Relaxed crystal structures

Bi2IrVTe6 (I4/mmm), relaxed in r2SCAN+rVV10:
{"group": "I4/mmm", "cell": {"a": 4.63, "c": 25.482}, "sites": [["Bi", "4e", 0, 0, 0.1876], ["Ir", "2a", 0, 0, 0], ["V", "2b", 0, 0, 0.5], ["Te", "4e", 0, 0, 0.3035], ["Te", "8g", 0, 0.5, 0.0655]]}

Bi2IrVTe6 (R-3m), relaxed in r2SCAN+rVV10:
{"group": "R-3m", "cell": {"a": 4.169, "c": 57.1}, "sites": [["Ir", "3a", 0, 0, 0], ["V", "3b", 0, 0, 0.5], ["Bi", "6c", 0, 0, 0.1009], ["Te", "6c", 0, 0, 0.312], ["Te", "6c", 0, 0, 0.4028], ["Te", "6c", 0, 0, 0.193]]}

Bi2IrVTe6 (Pmn21), relaxed in r2SCAN+rVV10:
{"group": "Pmn2_1", "cell": {"a": 4.077, "b": 9.874, "c": 14.411}, "sites": [["Ir", "2a", 0, 0.9132, 0.045], ["V", "2a", 0, 0.4208, 0.456], ["Bi", "2a", 0, 0.7564, 0.6662], ["Bi", "2a", 0, 0.2485, 0.8284], ["Te", "2a", 0, 0.9303, 0.4895], ["Te", "2a", 0, 0.4058, 0.0173], ["Te", "2a", 0, 0.033, 0.2077], ["Te", "2a", 0, 0.5463, 0.2832], ["Te", "2a", 0, 0.2416, 0.6033], ["Te", "2a", 0, 0.7503, 0.8955]]}

Bi2IrVTe6 (P3), relaxed in r2SCAN+rVV10:
{"group": "P3", "cell": {"a": 7.827, "c": 45.183}, "sites": [["V", "1a", 0, 0, 0], ["V", "3d", 0.5131, 0.025, -0.0008], ["Te", "1b", "1/3", "2/3", 0.0297], ["Te", "3d", 0.8326, 0.1683, 0.0353], ["Te", "1c", "2/3", "1/3", 0.9611], ["Te", "3d", 0.1687, 0.8325, 0.9664], ["V", "1a", 0, 0, 0.0681], ["V", "1a", 0, 0, 0.932], ["Te", "1c", "2/3", "1/3", 0.0979], ["Te", "3d", 0.17, 0.8301, 0.1001], ["Ir", "1a", 0, 0, 0.1293], ["Ir", "3d", 0.5037, 0.007, 0.1298], ["Te", "1b", "1/3", "2/3", 0.1595], ["Te", "3d", 0.8332, 0.1667, 0.1614], ["Te", "1b", "1/3", "2/3", 0.9014], ["Te", "3d", 0.8282, 0.1666, 0.9], ["Ir", "1a", 0, 0, 0.8701], ["Ir", "3d", 0.4944, -0.004, 0.8701], ["Te", "1c", "2/3", "1/3", 0.8383], ["Te", "3d", 0.1628, 0.8277, 0.8394], ["Te", "1a", 0, 0, 0.2337], ["Te", "1b", "1/3", "2/3", 0.236], ["Te", "1c", "2/3", "1/3", 0.2342], ["Bi", "3d", 0.3322, 0.0035, 0.2703], ["Te", "3d", 0.6455, -0.0001, 0.3178], ["Bi", "1a", 0, 0, 0.3497], ["V", "1b", "1/3", "2/3", 0.3508], ["V", "1c", "2/3", "1/3", 0.3509], ["Te", "3d", 0.3538, -0.0002, 0.3844], ["Bi", "3d", 0.6689, -0.0001, 0.4303], ["Te", "1a", 0, 0, 0.4669], ["Te", "1b", "1/3", "2/3", 0.4658], ["Te", "1c", "2/3", "1/3", 0.4658], ["Te", "3d", 0.3327, -0.0009, 0.5278], ["Bi", "3d", 0.6665, -0.0021, 0.5631], ["Te", "1a", 0, 0, 0.6081], ["Te", "1b", "1/3", "2/3", 0.608], ["Te", "1c", "2/3", "1/3", 0.608], ["Bi", "3d", 0.3348, 0.0015, 0.6483], ["Te", "3d", 0.6667, -0.0079, 0.6872], ["Bi", "1a", 0, 0, 0.7357], ["Bi", "1b", "1/3", "2/3", 0.7352], ["Bi", "1c", "2/3", "1/3", 0.7311], ["Te", "3d", 0.3491, 0.0155, 0.7691]]}

Bi2IrVTe6 (P21), relaxed in r2SCAN+rVV10:
{"group": "P2_1", "cell": {"a": 6.539, "b": 6.547, "c": 56.101, "beta": 92.56}, "sites": [["V", "2a", 0.5121, 0, 0.0305], ["V", "2a", 0.0112, 0.5, 0.0305], ["Te", "2a", 0.3863, 0.3802, 0.0154], ["Te", "2a", 0.1255, 0.8802, 0.0154], ["Te", "2a", 0.8971, 0.1213, 0.0457], ["Te", "2a", 0.6379, 0.6213, 0.0457], ["V", "2a", 0.0366, -0.0003, 0.0915], ["V", "2a", 0.5333, 0.4996, 0.0914], ["Te", "2a", 0.1479, 0.6206, 0.0759], ["Te", "2a", 0.41, 0.1206, 0.0759], ["Te", "2a", 0.6592, 0.8831, 0.1075], ["Te", "2a", 0.9231, 0.3833, 0.1076], ["Ir", "2a", 0.5473, -0.0004, 0.1506], ["Ir", "2a", 0.0683, 0.4993, 0.1507], ["Te", "2a", 0.4258, 0.3654, 0.1361], ["Te", "2a", 0.1778, 0.8662, 0.1362], ["Bi", "2a", 0.9323, 0.1257, 0.1652], ["Bi", "2a", 0.6947, 0.6236, 0.1649], ["Ir", "2a", 0.0797, -0.0198, 0.2079], ["Ir", "2a", 0.5862, 0.4744, 0.2078], ["Te", "2a", 0.202, 0.601, 0.1949], ["Te", "2a", 0.4471, 0.105, 0.1947], ["Te", "2a", 0.7201, 0.8374, 0.2222], ["Te", "2a", 0.9551, 0.3376, 0.2252], ["Te", "2a", 0.1592, 0.8594, 0.2539], ["Te", "2a", 0.4944, 0.411, 0.254], ["Bi", "2a", 0.5571, 0.0016, 0.2745], ["Te", "2a", 0.4361, 0.1883, 0.3191], ["Te", "2a", 0.9413, 0.6644, 0.307], ["Bi", "2a", 0.0073, 0.2187, 0.3078], ["Te", "2a", -0.0776, 1.1606, 0.3586], ["Te", "2a", 0.445, 0.6646, 0.3601], ["Bi", "2a", -0.0068, 0.7137, 0.3588], ["Te", "2a", 0.4462, 1.167, 0.4158], ["Te", "2a", 0.9478, 0.664, 0.4192], ["Bi", "2a", -0.0094, 0.1986, 0.4231], ["Bi", "2a", 0.4847, 0.6865, 0.4109], ["Te", "2a", 0.986, 0.161, 0.4739], ["Te", "2a", 0.4597, 0.6511, 0.4722], ["Bi", "2a", 0.536, 0.2069, 0.4749]]}

Bi2IrVTe6 (P-1), relaxed in r2SCAN+rVV10:
{"group": "P-1", "cell": {"a": 7.913, "b": 7.75, "c": 39.898, "alpha": 87.7, "beta": 87.88, "gamma": 119.37}, "sites": [["Ir", "1a", 0, 0, 0], ["V", "1d", 0.5, 0, 0], ["V", "1c", 0, 0.5, 0], ["V", "1e", 0.5, 0.5, 0], ["Te", "2i", 0.3145, 0.649, 0.0395], ["Te", "2i", 0.8176, 0.1495, 0.0378], ["Te", "2i", 0.8162, 0.651, 0.0372], ["Te", "2i", 0.3099, 0.1469, 0.0372], ["V", "2i", -0.0359, -0.0386, 0.0757], ["Te", "2i", 0.6487, 0.3072, 0.1075], ["Te", "2i", 0.135, 0.7954, 0.1114], ["Te", "2i", 0.1396, 0.2893, 0.1131], ["Te", "2i", 0.6243, 0.7858, 0.1168], ["Ir", "2i", -0.0428, -0.0543, 0.1494], ["V", "2i", 0.4438, -0.0093, 0.1493], ["Ir", "2i", -0.0438, 0.4458, 0.1435], ["Ir", "2i", 0.4505, 0.4158, 0.1486], ["Te", "2i", 0.2746, 0.5971, 0.1805], ["Te", "2i", 0.7783, 0.1061, 0.183], ["Te", "2i", 0.7731, 0.5858, 0.1817], ["Te", "2i", 0.2482, 0.0948, 0.1907], ["Bi", "2i", 0.9422, 0.4139, 0.2339], ["Te", "2i", 0.5827, 0.073, 0.2842], ["Te", "2i", 0.2461, 0.4017, 0.2845], ["Te", "2i", 0.9165, 0.7394, 0.284], ["Bi", "2i", 0.8992, 0.0578, 0.3268], ["Bi", "2i", 0.2259, 0.7163, 0.3263], ["Bi", "2i", 0.5751, 0.3888, 0.3264], ["Te", "2i", 0.2148, 0.0419, 0.3742], ["Te", "2i", 0.5464, 0.7076, 0.3746], ["Te", "2i", 0.8817, 0.3738, 0.374], ["Bi", "2i", 0.5257, 0.0219, 0.4246], ["Bi", "2i", 0.1985, 0.3587, 0.4246], ["Bi", "2i", 0.861, 0.6947, 0.4246], ["Te", "2i", 0.8462, 0.0113, 0.4653], ["Te", "2i", 0.1782, 0.6759, 0.4653], ["Te", "2i", 0.5149, 0.344, 0.4654]]}

Bi2IrVTe6 (R3), relaxed in r2SCAN+rVV10:
{"group": "R3", "cell": {"a": 7.211, "c": 20.235}, "sites": [["Ir", "3a", 0, 0, 0.165], ["V", "3a", 0, 0, 0.8434], ["Bi", "3a", 0, 0, 0.3735], ["Bi", "3a", 0, 0, 0.6334], ["Te", "9b", 0.3111, 0.0417, 0.2454], ["Te", "9b", 0.6717, 0.9447, 0.761]]}

Bi2IrVTe6 (C2/m), relaxed in r2SCAN+rVV10:
{"group": "C2/m", "cell": {"a": 35.826, "b": 4.1, "c": 8.532, "beta": 114.36}, "sites": [["Ir", "4i", 0.0611, 0, 0.4078], ["V", "4i", 0.5654, 0, 0.9143], ["Te", "4i", 0.0806, 0, 0.7376], ["Te", "4i", 0.0467, 0, 0.0793], ["Te", "4i", 0.617, 0, 0.4848], ["Te", "4i", 0.511, 0, 0.3525], ["Te", "4i", 0.6513, 0, 0.106], ["Te", "4i", 0.7406, 0, 0.7137], ["Bi", "4i", 0.1708, 0, 0.8817], ["Bi", "4i", 0.1905, 0, 0.4645]]}

Bi2IrVTe6 (Pm), relaxed in r2SCAN+rVV10:
{"group": "Pm", "cell": {"a": 7.317, "b": 4.128, "c": 10.142, "beta": 92.01}, "sites": [["Ir", "1a", 0.09, 0, 0.85], ["V", "1b", 0.918, 0.5, 0.1496], ["Te", "1b", 0.2199, 0.5, 0.9955], ["Te", "1a", 0.7978, 0, 0.9943], ["Te", "1b", 0.954, 0.5, 0.7028], ["Te", "1a", 0.082, 0, 0.314], ["Te", "1a", 0.42, 0, 0.7202], ["Te", "1b", 0.5893, 0.5, 0.2967], ["Bi", "1b", 0.2742, 0.5, 0.5323], ["Bi", "1a", 0.7536, 0, 0.4772]]}

Bi2IrVTe6 (P21/c), relaxed in r2SCAN+rVV10:
{"group": "P2_1/c", "cell": {"a": 8.303, "b": 14.817, "c": 9.409, "beta": 86.48}, "sites": [["Ir", "4e", 0.1516, 0.0423, 0.1452], ["V", "4e", 0.6579, 0.041, 0.1364], ["Bi", "4e", 0.1242, 0.6504, 0.0023], ["Bi", "4e", 0.6197, 0.664, 0.0051], ["Te", "4e", 0.1017, 0.4853, 0.1829], ["Te", "4e", 0.6184, 0.489, 0.177], ["Te", "4e", 0.1405, 0.2002, 0.2794], ["Te", "4e", 0.6448, 0.207, 0.2842], ["Te", "4e", 0.0822, 0.6101, 0.5089], ["Te", "4e", 0.5975, 0.6139, 0.5087]]}

Bi2IrVTe6 (P21), relaxed in r2SCAN+rVV10:
{"group": "P2_1", "cell": {"a": 4.143, "b": 14.759, "c": 9.426, "beta": 86.45}, "sites": [["Ir", "2a", 0.2888, 0.0423, 0.8864], ["V", "2a", 0.6636, 0.959, 0.6035], ["Bi", "2a", 0.2561, 0.6554, 0.7623], ["Bi", "2a", 0.7708, 0.3394, 0.7547], ["Te", "2a", 0.2385, 0.4889, 0.9478], ["Te", "2a", 0.8012, 0.5156, 0.5893], ["Te", "2a", 0.2704, 0.2011, 0.0193], ["Te", "2a", 0.7007, 0.793, 0.4566], ["Te", "2a", 0.1924, 0.61, 0.2615], ["Te", "2a", 0.838, 0.385, 0.2461]]}

Bi2IrVTe6 (Pc), relaxed in r2SCAN+rVV10:
{"group": "Pc", "cell": {"a": 4.138, "b": 14.84, "c": 9.423, "beta": 86.43}, "sites": [["Ir", "2a", 0.2888, 0.7976, 0.1364], ["V", "2a", 0.6628, 0.7143, 0.8548], ["Bi", "2a", 0.7448, 0.9061, 0.4911], ["Bi", "2a", 0.2292, 0.5894, 0.5029], ["Te", "2a", 0.2713, 0.9548, 0.2733], ["Te", "2a", 0.699, 0.5479, 0.7155], ["Te", "2a", 0.7612, 0.7423, 0.3009], ["Te", "2a", 0.1974, 0.7665, 0.6593], ["Te", "2a", 0.8077, 0.8654, 0.9865], ["Te", "2a", 0.1603, 0.6414, 0.0036]]}

Bi2IrVTe6 (P-1), relaxed in r2SCAN+rVV10:
{"group": "P-1", "cell": {"a": 6.473, "b": 12.878, "c": 14.347, "alpha": 82.35, "beta": 86.76, "gamma": 84.65}, "sites": [["Bi", "2i", 0.0911, 0.1449, 0.019], ["Bi", "2i", 0.1393, 0.848, 0.7815], ["Bi", "2i", 0.223, 0.8635, 0.2752], ["Bi", "2i", 0.2401, 0.1052, 0.4953], ["Ir", "2i", 0.266, 0.4922, 0.6676], ["Ir", "2i", 0.2749, 0.4943, 0.1674], ["V", "2i", 0.3082, 0.5022, 0.4518], ["V", "2i", 0.3171, 0.4979, 0.9509], ["Te", "2i", 0.0356, 0.6145, 0.0427], ["Te", "2i", 0.0351, 0.6212, 0.5452], ["Te", "2i", 0.0806, 0.5996, 0.8023], ["Te", "2i", 0.0886, 0.6059, 0.3012], ["Te", "2i", 0.2218, 0.0858, 0.7298], ["Te", "2i", 0.2304, 0.8769, 0.516], ["Te", "2i", 0.2833, 0.9083, 0.0615], ["Te", "2i", 0.2875, 0.0986, 0.2773], ["Te", "2i", 0.4358, 0.3766, 0.8178], ["Te", "2i", 0.4398, 0.3815, 0.3193], ["Te", "2i", 0.4437, 0.3423, 0.5739], ["Te", "2i", 0.4522, 0.3395, 0.0756]]}
